Relaxed structures from a DFT study of H on O's site in a stack of amorphous Al2O3 between Ru(0001) electrodes

They can include metastable forms and reference structures, such as a clean host or a free molecule. Learned potentials proposed many of the starting structures, and made any amorphous part.

A periodic cell (Al56HO83Ru75), relaxed in r2SCAN:
215
Lattice="9.7515 0 0 0.3751 9.7442 0 0.039 -0.5959 27.3026" pbc="T T T"
Ru 3.374 0.401 0.028
Ru 8.61 1.693 0.015
Ru 1.468 2.352 0.04
Ru 4.05 2.948 0.025
Ru 9.388 4.26 0.009
Ru 4.808 5.548 -0.002
Ru 0.369 6.833 0.033
Ru 2.985 7.548 0.009
Ru 5.562 8.197 0.046
Ru 5.989 1.027 0.06
Ru 2.177 4.986 0.051
Ru 8.219 3.198 2.049
Ru 6.357 5.159 2.03
Ru 7.49 0.599 2.08
Ru 0.342 1.24 2.07
Ru 2.975 1.911 2.117
Ru 5.593 2.573 2.086
Ru 1.073 3.841 2.138
Ru 3.719 4.49 2.1
Ru 8.98 5.803 2.081
Ru 1.848 6.463 2.084
Ru 4.463 7.083 2.077
Ru 7.11 7.751 2.053
Ru 9.732 8.396 2.068
Ru 2.59 9.059 2.054
Ru 5.223 9.693 2.073
Ru 3.344 0.391 4.216
Ru 5.982 1.053 4.217
Ru 8.609 1.694 4.223
Ru 1.487 2.329 4.245
Ru 4.109 2.991 4.226
Ru 6.73 3.644 4.209
Ru 9.341 4.293 4.228
Ru 2.232 4.936 4.234
Ru 4.865 5.591 4.211
Ru 7.474 6.243 4.223
Ru 0.337 6.89 4.225
Ru 2.981 7.56 4.202
Ru 5.606 8.183 4.21
Ru 8.241 8.838 4.218
Ru 1.104 9.485 4.241
Ru 4.848 -0.042 6.322
Ru 6.358 5.151 6.341
Ru 1.848 6.471 6.336
Ru 7.478 0.609 6.353
Ru 0.347 1.254 6.389
Ru 2.988 1.906 6.404
Ru 5.629 2.539 6.35
Ru 8.24 3.211 6.361
Ru 1.091 3.854 6.383
Ru 3.737 4.512 6.361
Ru 8.992 5.804 6.362
Ru 4.481 7.095 6.373
Ru 7.101 7.742 6.378
Ru 9.734 8.404 6.388
Ru 2.606 9.062 6.378
Ru 3.363 0.375 8.44
Ru 5.948 1.006 8.418
Ru 4.135 3.017 8.411
Ru 6.655 3.646 8.413
Ru 2.259 4.955 8.419
Ru 4.872 5.636 8.409
Ru 7.498 6.248 8.433
Ru 0.358 6.892 8.443
Ru 2.95 7.501 8.406
Ru 5.582 8.188 8.436
Ru 8.298 8.834 8.435
Ru 1.115 9.483 8.447
Ru 8.653 1.601 8.506
Ru 1.507 2.311 8.452
Ru 9.422 4.388 8.461
H 8.222 3.1 9.214
O 4.79 -0.069 9.931
O 6.107 3.459 10.316
Al 2.68 4.021 10.674
Al 9.546 2.375 10.754
Al 7.822 7.144 10.802
O 1.586 2.521 11.022
O 8.908 4.078 11.164
Al 7.101 4.386 11.369
O 7.275 8.741 11.364
Al 5.208 -0.094 11.649
O 6.574 6.08 11.67
O 3.967 3.624 11.914
O 1.851 5.026 11.988
Al 7.789 0.322 12.131
O 9.139 1.465 12.241
Al 9.882 5.111 12.218
O 9.065 6.685 12.184
O 3.905 1.03 12.44
O 6.285 1.174 12.352
Al 2.317 1.775 12.429
Al 5.294 2.641 12.752
O 4.925 8.423 12.788
O 6.886 3.597 12.942
Al 5.661 6.802 13.016
O 1.621 0.31 13.177
Al 3.086 4.535 13.261
O 8.902 9.124 13.446
O 4.238 5.929 13.496
Al 3.659 9.43 13.683
O 2.318 2.878 13.782
O 9.449 4.416 13.831
Al 8.709 7.441 13.783
Al 9.735 0.584 13.918
O 7.002 7.116 14.249
Al 8.053 3.334 14.273
O 4.812 3.193 14.421
O 2.328 5.179 14.79
O 8.528 1.68 14.883
O 9.985 6.931 14.928
O 3.229 8.162 14.953
O 3.679 0.715 15.185
Al 3.303 2.484 15.241
Al 0.623 5.16 15.179
Al 3.584 6.385 15.206
O 0.494 -0.136 15.529
O 7.273 4.079 15.659
Al 5.486 4.154 15.92
O 5.209 5.951 15.865
Al 6.604 7.306 16.02
Al 1.178 7.911 16.103
Al 7.749 0.711 16.364
O 1.858 2.314 16.408
O 7.914 8.665 16.389
Al 3.826 9.188 16.377
O 3.936 3.532 16.632
O 9.722 4.7 16.654
Al 0.872 0.98 16.842
O 6.268 1.48 16.773
O 2.523 6.791 16.76
O 5.279 8.353 16.895
Al 8.081 4.61 17.215
O 7.49 6.373 17.36
O 2.103 -0.189 17.572
O 9.049 1.233 17.665
O 0.427 8.037 17.716
Al 2.66 3.068 17.818
O 6.146 3.996 17.846
Al 5.642 2.262 18.146
Al 8.493 7.693 18.127
Al 2.947 6.246 18.356
O 3.909 1.949 18.644
O 4.69 6.351 18.624
Al 5.625 7.867 18.564
O 2.522 4.622 18.812
O 8.607 3.951 18.863
O 1.22 2.538 18.982
O 7.199 8.587 19.016
Al 1.515 8.756 18.983
Al 9.187 2.254 19.191
Al 5.584 4.983 19.206
O 6.617 1.669 19.596
O 2.517 7.426 19.573
O 4.885 8.915 19.741
O 9.025 6.808 19.767
Al 1.626 3.853 20.137
O 10.015 9.188 20.127
O 6.726 5.867 20.18
Al 6.117 0.008 20.273
Al 3.417 1.452 20.265
O 4.993 3.832 20.321
Al 8.494 5.148 20.262
O 2.226 0.149 20.462
Al 3.56 8.222 20.815
Al 6.241 2.863 20.945
O 9.4 1.837 21.022
O 2.668 2.855 21.14
Al 8.89 8.075 21.069
O 7.748 3.814 21.212
O 0.511 4.756 21.157
O 4.822 1.02 21.291
Al 0.7 0.384 21.547
O 7.248 -0.431 21.575
O 4.865 7.289 21.794
Al 6.291 6.218 21.867
O 7.967 6.767 22.276
O 2.583 8.063 22.31
Al 8.412 2.613 22.369
O 6.492 2.352 22.613
O 9.885 8.805 22.563
Al 2.649 2.722 22.881
O 1.646 1.273 23.009
Al 0.6 4.795 22.95
Al 5.036 0.939 23.069
O 5.958 5.054 23.144
Al 7.941 -0.159 23.34
Al 4.126 7.74 23.4
O 4.211 2.436 23.577
O 9.115 3.761 23.567
O 2.15 4.243 23.572
Al 1.454 7.767 23.648
O 3.782 -0.226 23.708
O 8.672 1.393 23.697
O 0.405 6.345 23.72
Al 5.657 3.45 23.898
O 6.288 0.215 23.987
Al 8.463 6.694 24.001
O 5.644 7.427 24.335
O 2.971 6.76 24.363
Al 2.284 0.405 24.451
O 8.28 8.301 24.648
Al 5.931 5.8 24.902
Al 8.569 2.678 25.009
Al 2.89 5.122 25.038
O 1.516 8.947 24.957
O 4.635 4.595 25.111
O 7.656 5.699 25.149
O 6.82 3.037 25.15
Al 6.554 8.718 25.209
O 2.837 1.344 25.817
Ru 1.141 8.859 27.226
Ru 6.752 3.019 27.271
Ru 7.561 5.668 27.287
Ru 8.29 8.277 27.291
